Relaxed surfaces of MgHg3Se4 (P-43m)

Miller indices refer to the conventional cell with roughly a = 6.1 Å. A slab's termination, or an adsorbate's site, needn't be the most stable one. Unless it was free, the lattice is the bulk crystal's, which may come from another functional.

A (310) slab (18 Hg, 6 Mg and 24 Se atoms), relaxed in r2SCAN+rVV10 with the first 24 atoms held:
48
Lattice="6.0891 0 0 0 19.2555 0 0 0 28.7616" pbc="T T F"
Se 4.605 17.281 11.95
Hg 3.045 2.888 11.974
Se 4.605 7.751 11.998
Hg 3.045 12.516 11.974
Hg 0 0 12.937
Mg 0 9.628 12.937
Se 1.484 14.466 12.888
Se 1.484 4.79 12.985
Se 4.605 1.974 13.924
Hg 3.045 6.739 13.899
Se 4.605 11.505 13.875
Hg 3.045 16.367 13.899
Se 1.484 8.689 14.814
Mg 0 3.851 14.862
Hg 0 13.479 14.862
Se 1.484 18.268 14.911
Hg 3.045 0.963 15.825
Se 4.605 5.728 15.801
Hg 3.045 10.591 15.825
Se 4.605 15.453 15.849
Se 1.484 2.913 16.739
Hg 0 7.702 16.788
Se 1.484 12.492 16.836
Mg 0 17.33 16.788
Se 4.313 0.157 8.06
Hg 5.99 17.67 8.437
Se 1.584 16.002 9.069
Mg 5.506 1.735 9.679
Se 4.304 3.899 9.839
Se 4.384 13.681 9.919
Hg 2.922 18.078 10.048
Hg 6.084 11.959 10.347
Se 1.472 0.93 10.92
Mg 6.039 15.345 11.019
Se 1.689 10.348 11.066
Hg 5.585 5.469 11.413
Hg 2.569 5.14 17.315
Se 4.844 0.166 17.712
Hg 2.975 14.521 17.747
Se 4.609 9.745 17.817
Hg 3.053 17.91 18.41
Mg 6.015 11.727 18.743
Se 1.256 16.282 18.82
Se 1.263 6.661 18.923
Hg 2.529 8.851 19.078
Se 4.771 13.783 19.692
Hg 3 12.222 20.332
Se 1.228 10.568 20.683
